Relaxed crystal structures

Mg2Cd2TeS3 (Pmc21), relaxed in r2SCAN+rVV10:
{"group": "Pmc2_1", "cell": {"a": 4.193, "b": 14.613, "c": 6.749}, "sites": [["Cd", "2a", 0, 0.1051, 0], ["Te", "2a", 0, 0.084, 0.4092], ["Cd", "2b", 0.5, 0.1935, 0.5343], ["S", "2b", 0.5, 0.1929, 0.9092], ["Mg", "2b", 0.5, 0.3494, 0.0329], ["S", "2b", 0.5, 0.3561, 0.4017], ["Mg", "2a", 0, 0.4242, 0.5333], ["S", "2a", 0, 0.4186, 0.9033]]}

Mg2Cd2TeS3 (P-4m2), relaxed in r2SCAN+rVV10:
{"group": "P-4m2", "cell": {"a": 4.23, "c": 11.537}, "sites": [["Te", "1a", 0, 0, 0], ["Cd", "2g", 0, 0.5, 0.156], ["S", "2f", 0.5, 0.5, 0.2803], ["Mg", "2g", 0, 0.5, 0.61], ["S", "1d", 0, 0, 0.5]]}

Mg3TeS2 (Cc), relaxed in r2SCAN+rVV10:
{"group": "Cc", "cell": {"a": 12.521, "b": 7.284, "c": 7.886, "beta": 121.24}, "sites": [["Mg", "4a", 0.974, 0.1021, 0.972], ["Mg", "4a", 0.3433, 0.0944, -0.0143], ["Mg", "4a", 0.6654, 0.0505, 0.0143], ["Te", "4a", 0.1242, 0.0939, 0.377], ["S", "4a", 0.4545, 0.0816, 0.356], ["S", "4a", 0.7873, 0.0814, 0.3796]]}

Mg3TeS2 (Cc), relaxed in r2SCAN+rVV10:
{"group": "Cc", "cell": {"a": 7.219, "b": 12.544, "c": 7.194, "beta": 109.05}, "sites": [["Te", "4a", 0.375, 0.0871, 0.125], ["S", "4a", 0.3766, 0.4177, 0.1301], ["S", "4a", 0.3747, 0.257, 0.6314], ["Mg", "4a", 0.9706, 0.0815, 0.9927], ["Mg", "4a", 0.5138, 0.2674, 0.9958], ["Mg", "4a", 0.5202, 0.8985, 0.0263]]}

Mg3Cd4TeS6 (R3), relaxed in r2SCAN+rVV10:
{"group": "R3", "cell": {"a": 10.932, "c": 10.144}, "sites": [["Te", "3a", 0, 0, 0], ["Cd", "3a", 0, 0, 0.2744], ["Cd", "9b", 0.2041, 0.944, 0.8996], ["Mg", "9b", 0.5708, 0.8609, 0.2489], ["S", "9b", 0.437, 0.145, 0.984], ["S", "9b", 0.5741, 0.8679, 0.0074]]}

Mg3Cd3Se2S4 (P-4m2), relaxed in r2SCAN+rVV10:
{"group": "P-4m2", "cell": {"a": 4.135, "c": 17.383}, "sites": [["Cd", "1a", 0, 0, 0], ["Se", "2g", 0, 0.5, 0.0929], ["Cd", "2f", 0.5, 0.5, 0.1858], ["S", "2g", 0, 0.5, 0.7293], ["Mg", "2e", 0, 0, 0.3467], ["S", "2g", 0, 0.5, 0.4233], ["Mg", "1c", 0.5, 0.5, 0.5]]}

Mg2Cd2SeS3 (P-4m2), relaxed in r2SCAN+rVV10:
{"group": "P-4m2", "cell": {"a": 4.12, "c": 11.551}, "sites": [["Se", "1a", 0, 0, 0], ["Cd", "2g", 0, 0.5, 0.1404], ["S", "2f", 0.5, 0.5, 0.2689], ["Mg", "2g", 0, 0.5, 0.616], ["S", "1d", 0, 0, 0.5]]}

Mg2Cd2SeS3 (P-4m2), relaxed in r2SCAN:
{"group": "P-4m2", "cell": {"a": 4.135, "c": 11.596}, "sites": [["Se", "1a", 0, 0, 0], ["Cd", "2g", 0, 0.5, 0.1404], ["S", "2f", 0.5, 0.5, 0.269], ["Mg", "2g", 0, 0.5, 0.6159], ["S", "1d", 0, 0, 0.5]]}

Mg2Cd2SeS3 (Pmc21), relaxed in r2SCAN+rVV10:
{"group": "Pmc2_1", "cell": {"a": 4.117, "b": 14.332, "c": 6.649}, "sites": [["Cd", "2a", 0, 0.0933, 0], ["Se", "2a", 0, 0.0838, 0.3944], ["Cd", "2b", 0.5, 0.1814, 0.5149], ["S", "2b", 0.5, 0.183, 0.8955], ["Mg", "2b", 0.5, 0.3437, 0.0137], ["S", "2b", 0.5, 0.3479, 0.3852], ["Mg", "2a", 0, 0.4213, 0.5139], ["S", "2a", 0, 0.418, 0.8864]]}

Mg2Cd2SeS3 (R-3m), relaxed in r2SCAN+rVV10:
{"group": "R-3m", "cell": {"a": 3.795, "c": 37.393}, "sites": [["Se", "3a", 0, 0, 0], ["Mg", "6c", 0, 0, 0.1273], ["S", "6c", 0, 0, 0.2449], ["Cd", "6c", 0, 0, 0.3789], ["S", "3b", 0, 0, 0.5]]}
